Relaxed structures: F-43m CdTe(100) on F-43m Li2AgSb(100)

2 cells of CdTe(100) on 2 of Li2AgSb(100), with [001] along [001]; the film is strained by +0.9% and +0.9% in the plane and −1.1% along its normal. The learned potential PET-MAD placed the film on the substrate, for up to three pairs of terminations. DFT then relaxed up to 6 Å on each side of the interface, with the rest of the substrate held and the rest of the film rigid, and the same atoms of each slab alone.

The interface (14 Ag, 14 Cd, 28 Li, 14 Sb and 14 Te atoms), relaxed in r2SCAN+rVV10:
84
Lattice="4.6549 4.6549 0 -4.6549 4.6549 0 0 0 57.6" pbc="T T F"
Li -2.327 2.336 6.924
Ag -0.003 4.668 7.463
Sb 0.046 2.131 8.222
Sb -0.046 7.2 8.226
Li 2.538 4.491 8.459
Li -2.543 4.822 8.466
Ag -2.326 2.329 9.882
Li 0.003 4.662 10.032
Li -0.001 0.008 10.137
Ag 2.326 2.331 10.085
Li -0.036 2.348 11.629
Li 0.044 6.968 11.629
Sb -2.322 4.635 11.654
Sb 2.32 4.68 11.655
Ag 0 0 13.268
Li -2.327 2.327 13.268
Li 2.327 2.327 13.268
Ag 0 4.655 13.268
Sb 0 2.327 14.914
Li -2.327 4.655 14.914
Li 2.327 4.655 14.914
Sb 0 6.982 14.914
Li 0 0 16.56
Ag -2.327 2.327 16.56
Ag 2.327 2.327 16.56
Li 0 4.655 16.56
Li 0 2.327 18.206
Sb -2.327 4.655 18.206
Sb 2.327 4.655 18.206
Li 0 6.982 18.206
Ag 0 0 19.851
Li -2.327 2.327 19.851
Li 2.327 2.327 19.851
Ag 0 4.655 19.851
Sb 0 2.327 21.497
Li -2.327 4.655 21.497
Li 2.327 4.655 21.497
Sb 0 6.982 21.497
Li 0 0 23.143
Ag -2.327 2.327 23.143
Ag 2.327 2.327 23.143
Li 0 4.655 23.143
Li -0.008 2.389 24.781
Sb -2.285 4.641 24.776
Sb 2.284 4.668 24.782
Li 0.008 6.911 24.789
Ag 0.002 9.306 26.259
Li -2.325 2.336 26.441
Li -2.332 6.973 26.381
Ag -0.005 4.646 26.552
Sb 0.036 2.261 28.072
Li -2.713 4.615 28.147
Li 2.676 4.688 28.105
Sb -0.04 7.038 28.067
Li -0.002 4.65 29.607
Ag 2.324 6.972 29.56
Cd 2.329 2.329 29.826
Te -2.319 4.565 31.321
Te 2.31 4.738 31.328
Cd -0.003 9.302 32.934
Cd -0.006 4.647 32.972
Te -0.009 6.987 34.55
Te -0.005 2.308 34.551
Cd -2.335 6.974 36.152
Cd 2.32 6.974 36.152
Te -2.335 4.646 37.765
Te 2.32 4.646 37.765
Cd -0.007 4.646 39.379
Cd -0.007 9.301 39.379
Te -0.007 2.319 40.992
Te -0.007 6.974 40.992
Cd -2.335 6.974 42.606
Cd 2.32 6.974 42.606
Te -2.335 4.646 44.219
Te 2.32 4.646 44.219
Cd -0.007 4.646 45.833
Cd -0.007 9.301 45.833
Te -0.007 2.305 47.438
Te -0.009 6.987 47.439
Cd 2.318 2.326 49.068
Cd 2.319 6.973 49.065
Te -2.025 4.647 50.721
Te 2.02 4.649 50.731
Cd -0.002 9.297 50.739

The strained slab of F-43m CdTe(100) alone (14 Cd and 14 Te atoms), relaxed in r2SCAN+rVV10:
28
Lattice="4.6549 4.6549 0 -4.6549 4.6549 0 0 0 33.6" pbc="T T F"
Cd 2.313 2.32 7.053
Te -2.338 4.341 7.06
Te 2.315 4.95 7.071
Cd -0.015 4.64 8.726
Cd -0.006 9.293 8.723
Te 0.001 2.312 10.354
Te -0.027 6.968 10.355
Cd -2.34 6.968 11.959
Cd 2.315 6.968 11.959
Te -2.34 4.641 13.573
Te 2.315 4.641 13.573
Cd -0.013 4.641 15.186
Cd -0.013 9.296 15.186
Te -0.013 2.313 16.8
Te -0.013 6.968 16.8
Cd -2.34 6.968 18.413
Cd 2.315 6.968 18.413
Te -2.34 4.641 20.027
Te 2.315 4.641 20.027
Cd -0.013 4.641 21.64
Cd -0.013 9.296 21.64
Te -0.013 2.299 23.246
Te -0.014 6.982 23.247
Cd 2.313 2.32 24.876
Cd 2.314 6.967 24.873
Te -2.03 4.642 26.529
Te 2.015 4.644 26.538
Cd -0.007 9.291 26.547

The interface (14 Ag, 14 Cd, 28 Li, 14 Sb and 14 Te atoms), relaxed in r2SCAN+rVV10:
84
Lattice="4.6549 4.6549 0 -4.6549 4.6549 0 0 0 60.48" pbc="T T F"
Li -2.327 2.336 7.301
Ag -0.003 4.668 7.84
Sb 0.046 2.131 8.599
Sb -0.046 7.2 8.604
Li 2.538 4.491 8.836
Li -2.543 4.822 8.843
Ag -2.326 2.329 10.259
Li 0.003 4.662 10.409
Li -0.001 0.008 10.515
Ag 2.326 2.331 10.462
Li -0.036 2.348 12.006
Sb -2.322 4.635 12.031
Sb 2.32 4.68 12.033
Li 0.044 6.968 12.006
Ag 0 0 13.646
Li -2.327 2.327 13.646
Li 2.327 2.327 13.646
Ag 0 4.655 13.646
Sb 0 2.327 15.292
Li -2.327 4.655 15.292
Li 2.327 4.655 15.292
Sb 0 6.982 15.292
Li 0 0 16.937
Ag -2.327 2.327 16.937
Ag 2.327 2.327 16.937
Li 0 4.655 16.937
Li 0 2.327 18.583
Sb -2.327 4.655 18.583
Sb 2.327 4.655 18.583
Li 0 6.982 18.583
Ag 0 0 20.229
Li -2.327 2.327 20.229
Li 2.327 2.327 20.229
Ag 0 4.655 20.229
Sb 0 2.327 21.875
Li -2.327 4.655 21.875
Li 2.327 4.655 21.875
Sb 0 6.982 21.875
Li 0 0 23.52
Ag -2.327 2.327 23.52
Ag 2.327 2.327 23.52
Li 0 4.655 23.52
Sb 2.3 4.664 25.145
Li 0.113 7.027 25.127
Li 0.043 2.367 25.211
Sb -2.418 4.608 25.205
Li -2.203 6.958 26.729
Ag -0.053 4.758 26.756
Li -2.119 2.237 26.905
Ag 4.531 4.689 26.879
Sb 0.202 2.456 28.368
Sb 0.15 6.965 28.495
Li -2.734 4.788 28.83
Li 2.559 4.045 29.073
Ag 2.564 6.743 29.814
Li -0.148 3.999 30.709
Te -1.53 6.359 30.803
Cd -0.644 1.345 31.995
Cd 1.077 6.28 32.109
Te 0.657 3.721 33.446
Te -3.968 4.034 33.536
Cd 2.997 3.91 35.102
Cd -1.589 3.981 35.113
Te -1.721 6.269 36.715
Te 2.933 6.269 36.715
Cd 0.606 1.614 38.328
Cd 0.606 6.269 38.328
Te 0.606 3.942 39.942
Te 0.606 8.597 39.942
Cd -1.721 3.942 41.555
Cd 2.933 3.942 41.555
Te -1.721 6.269 43.169
Te 2.933 6.269 43.169
Cd 0.606 1.614 44.782
Cd 0.606 6.269 44.782
Te 0.606 3.942 46.396
Te 0.606 8.597 46.396
Cd -1.699 3.944 47.998
Cd 2.91 3.95 48.001
Te -1.71 6.272 49.625
Te 2.94 6.275 49.632
Cd 0.621 1.018 51.116
Cd 0.614 6.886 51.122
Te 0.578 8.61 53.181

The strained slab of F-43m CdTe(100) alone (14 Cd and 14 Te atoms), relaxed in r2SCAN+rVV10:
28
Lattice="4.6549 4.6549 0 -4.6549 4.6549 0 0 0 38.4" pbc="T T F"
Te -1.753 6.239 7.572
Cd 1.184 1.633 9.62
Cd -0.038 6.288 9.623
Te 0.571 3.954 11.131
Te 0.567 8.611 11.132
Cd -1.758 3.924 12.754
Cd 2.896 3.966 12.757
Te -1.763 6.273 14.361
Te 2.892 6.273 14.361
Cd 0.565 1.618 15.975
Cd 0.565 6.273 15.975
Te 0.565 3.946 17.588
Te 0.565 8.601 17.588
Cd -1.763 3.946 19.201
Cd 2.892 3.946 19.201
Te -1.763 6.273 20.815
Te 2.892 6.273 20.815
Cd 0.565 1.618 22.428
Cd 0.565 6.273 22.428
Te 0.565 3.946 24.042
Te 0.565 8.601 24.042
Cd -1.74 3.948 25.644
Cd 2.868 3.954 25.647
Te -1.751 6.276 27.272
Te 2.899 6.279 27.278
Cd 0.58 1.022 28.762
Cd 0.573 6.89 28.768
Te 0.536 8.614 30.828
